Relaxed surfaces of Fe4Te4GeAs3 (P1)

Miller indices refer to the conventional cell with roughly a = 6.3 Å, b = 6.2 Å, c = 6.3 Å, alpha = 90.0°, beta = 114.8°, gamma = 90.0°. A slab's termination, or an adsorbate's site, needn't be the most stable one. Unless it was free, the lattice is the bulk crystal's, which may come from another functional.

A (100) slab (6 As, 8 Fe, 2 Ge and 8 Te atoms, net moment 1 μB), relaxed in RPBE with the first 12 atoms held:
24
Lattice="6.2242 0 0 0.0513 6.3373 0 0 0 23.957" pbc="T T F"
Te 5.425 2.953 5.738
Te 3.891 6.168 5.698
Fe 6.141 0.647 6.714
Fe 3.138 3.863 6.679
Ge 2.196 1.681 6.943
As 0.896 4.839 6.904
As 5.317 1.408 8.715
As 4.112 4.533 8.652
Fe 6.231 5.575 9.071
Fe 3.222 2.406 9.225
Te 2.316 0.017 9.789
Te 0.846 3.245 9.892
Te 5.497 5.869 11.568
Te 3.959 2.794 11.668
Fe 3.124 0.444 12.201
Fe 0.059 3.512 12.362
As 1.021 1.383 12.643
Ge 2.138 4.598 12.734
As 4.055 1.016 14.455
As 5.44 4.203 14.519
Fe 0.097 2.037 14.658
Fe 3.212 5.208 14.784
Te 2.412 2.88 15.618
Te 0.911 6.079 15.638

A (100) slab (6 As, 8 Fe, 2 Ge and 8 Te atoms, net moment 1 μB), relaxed in RPBE with the first 12 atoms held:
24
Lattice="6.2242 0 0 0.0513 6.3373 0 0 0 23.957" pbc="T T F"
Te 2.401 2.898 5.81
Te 0.897 6.092 5.782
Fe 3.209 5.228 6.637
Fe 0.077 2.058 6.754
As 5.436 4.227 6.937
As 4.043 1.034 6.979
As 0.987 1.392 8.749
Ge 2.173 4.577 8.674
Fe 0.077 3.523 9.094
Fe 3.108 0.424 9.218
Te 3.958 2.794 9.8
Te 5.509 5.873 9.892
Te 0.853 3.254 11.572
Te 2.314 0.033 11.685
Fe 3.207 2.406 12.211
Fe 6.245 5.58 12.389
As 5.282 1.407 12.676
As 4.147 4.543 12.73
Ge 2.191 1.714 14.5
As 0.892 4.863 14.558
Fe 6.125 0.674 14.705
Fe 3.148 3.89 14.726
Te 5.417 2.97 15.692
Te 3.883 6.187 15.724

A (100) slab with CO2H added as an adsorbate (6 As, 1 C, 8 Fe, 2 Ge, 1 H, 2 O and 8 Te atoms, net moment 0.3 μB), relaxed in RPBE with the first 12 atoms held:
28
Lattice="6.2242 0 0 0.0513 6.3373 0 0 0 23.957" pbc="T T F"
Te 5.425 2.953 5.738
Te 3.891 6.168 5.698
Fe 6.141 0.647 6.714
Fe 3.138 3.863 6.679
Ge 2.196 1.681 6.943
As 0.896 4.839 6.904
As 5.317 1.408 8.715
As 4.112 4.533 8.652
Fe 6.231 5.575 9.071
Fe 3.222 2.406 9.225
Te 2.316 0.017 9.789
Te 0.846 3.245 9.892
Te 5.492 5.866 11.562
Te 3.94 2.793 11.66
Fe 3.126 0.428 12.236
Fe 0.052 3.517 12.359
As 1.012 1.376 12.637
Ge 2.138 4.584 12.83
As 4.055 1.059 14.423
As 5.4 4.281 14.457
Fe 0.078 2.107 14.599
Fe 3.248 5.299 14.943
Te 2.354 2.93 15.519
Te 0.86 6.139 15.524
C 3.64 5.625 16.915
O 4.516 4.695 17.457
O 3.129 0.158 17.641
H 4.617 4.95 18.399

A (100) slab with CO2H added as an adsorbate (6 As, 1 C, 8 Fe, 2 Ge, 1 H, 2 O and 8 Te atoms, net moment 0.2 μB), relaxed in RPBE with the first 12 atoms held:
28
Lattice="6.2242 0 0 0.0513 6.3373 0 0 0 23.957" pbc="T T F"
Te 2.401 2.898 5.81
Te 0.897 6.092 5.782
Fe 3.209 5.228 6.637
Fe 0.077 2.058 6.754
As 5.436 4.227 6.937
As 4.043 1.034 6.979
As 0.987 1.392 8.749
Ge 2.173 4.577 8.674
Fe 0.077 3.523 9.094
Fe 3.108 0.424 9.218
Te 3.958 2.794 9.8
Te 5.509 5.873 9.892
Te 0.862 3.254 11.561
Te 2.325 0.022 11.687
Fe 3.213 2.422 12.204
Fe 6.242 5.574 12.39
As 5.283 1.408 12.664
As 4.12 4.542 12.823
Ge 2.195 1.686 14.512
As 0.948 4.799 14.487
Fe 6.147 0.617 14.647
Fe 3.106 3.834 14.848
Te 5.419 2.953 15.557
Te 3.961 6.17 15.62
C 2.548 3.332 16.719
O 2.003 2.269 17.063
O 2.783 4.251 17.724
H 2.451 3.829 18.548

A (100) slab with CO2H added as an adsorbate (6 As, 1 C, 8 Fe, 2 Ge, 1 H, 2 O and 8 Te atoms, net moment 0.4 μB), relaxed in RPBE with the first 12 atoms held:
28
Lattice="6.2242 0 0 0.0513 6.3373 0 0 0 23.957" pbc="T T F"
Te 2.401 2.898 5.81
Te 0.897 6.092 5.782
Fe 3.209 5.228 6.637
Fe 0.077 2.058 6.754
As 5.436 4.227 6.937
As 4.043 1.034 6.979
As 0.987 1.392 8.749
Ge 2.173 4.577 8.674
Fe 0.077 3.523 9.094
Fe 3.108 0.424 9.218
Te 3.958 2.794 9.8
Te 5.509 5.873 9.892
Te 0.857 3.282 11.572
Te 2.324 0.057 11.701
Fe 3.222 2.472 12.213
Fe 6.234 5.599 12.392
As 5.289 1.433 12.663
As 4.105 4.581 12.848
As 0.954 4.833 14.489
Fe 6.127 0.635 14.664
Ge 2.157 1.674 14.862
Fe 3.106 3.864 14.872
Te 5.408 2.977 15.578
Te 4 6.155 15.762
C 2.518 3.378 16.72
O 1.996 2.225 16.904
H 3.001 4.958 17.669
O 2.583 4.087 17.861

A (100) slab with CO2H added as an adsorbate (6 As, 1 C, 8 Fe, 2 Ge, 1 H, 2 O and 8 Te atoms, net moment 0.2 μB), relaxed in RPBE with the first 12 atoms held:
28
Lattice="6.2242 0 0 0.0513 6.3373 0 0 0 23.957" pbc="T T F"
Te 2.401 2.898 5.81
Te 0.897 6.092 5.782
Fe 3.209 5.228 6.637
Fe 0.077 2.058 6.754
As 5.436 4.227 6.937
As 4.043 1.034 6.979
As 0.987 1.392 8.749
Ge 2.173 4.577 8.674
Fe 0.077 3.523 9.094
Fe 3.108 0.424 9.218
Te 3.958 2.794 9.8
Te 5.509 5.873 9.892
Te 0.864 3.275 11.568
Te 2.326 0.06 11.712
Fe 3.225 2.457 12.187
Fe 6.241 5.595 12.387
As 5.284 1.429 12.646
As 4.098 4.554 12.852
As 0.99 4.879 14.449
Fe 6.193 0.675 14.618
Ge 2.232 1.7 14.931
Fe 3.152 3.907 14.899
Te 5.48 2.997 15.513
Te 4.114 6.196 15.746
O 2.649 3.902 16.917
O 1.902 1.77 17.122
C 2.194 2.914 17.577
H 2.043 3.088 18.66

A (100) slab with CO2H added as an adsorbate (6 As, 1 C, 8 Fe, 2 Ge, 1 H, 2 O and 8 Te atoms, net moment 1.2 μB), relaxed in RPBE with the first 12 atoms held:
28
Lattice="6.2242 0 0 0.0513 6.3373 0 0 0 23.957" pbc="T T F"
Te 2.401 2.898 5.81
Te 0.897 6.092 5.782
Fe 3.209 5.228 6.637
Fe 0.077 2.058 6.754
As 5.436 4.227 6.937
As 4.043 1.034 6.979
As 0.987 1.392 8.749
Ge 2.173 4.577 8.674
Fe 0.077 3.523 9.094
Fe 3.108 0.424 9.218
Te 3.958 2.794 9.8
Te 5.509 5.873 9.892
Te 0.86 3.269 11.567
Te 2.327 0.008 11.666
Fe 3.213 2.425 12.23
Fe 6.246 5.596 12.384
As 5.292 1.44 12.676
As 4.146 4.536 12.864
Ge 2.232 1.675 14.35
As 0.951 4.981 14.492
Fe 6.19 0.782 14.686
Fe 3.174 3.952 15.039
Te 5.577 3.074 15.631
Te 4.014 6.335 15.7
O 2.403 3.465 16.739
C 2.865 3.002 17.886
O 3.957 2.483 18.103
H 2.116 3.126 18.699

A (100) slab with CO2H added as an adsorbate (6 As, 1 C, 8 Fe, 2 Ge, 1 H, 2 O and 8 Te atoms, net moment 2.8 μB), relaxed in RPBE with the first 12 atoms held:
28
Lattice="6.2242 0 0 0.0513 6.3373 0 0 0 23.957" pbc="T T F"
Te 2.401 2.898 5.81
Te 0.897 6.092 5.782
Fe 3.209 5.228 6.637
Fe 0.077 2.058 6.754
As 5.436 4.227 6.937
As 4.043 1.034 6.979
As 0.987 1.392 8.749
Ge 2.173 4.577 8.674
Fe 0.077 3.523 9.094
Fe 3.108 0.424 9.218
Te 3.958 2.794 9.8
Te 5.509 5.873 9.892
Te 2.308 0.007 11.635
Te 0.848 3.263 11.57
Fe 3.227 2.43 12.237
Fe 6.233 5.611 12.399
As 5.315 1.435 12.794
As 4.118 4.553 12.82
Ge 2.183 1.581 14.208
As 0.886 4.941 14.485
Fe 0.046 0.784 14.812
Fe 3.063 3.901 14.868
Te 5.388 3.138 15.58
Te 3.969 6.244 15.592
O 2.25 2.803 16.548
O 0.855 0.97 16.746
C 1.649 1.868 17.18
H 1.838 1.838 18.271
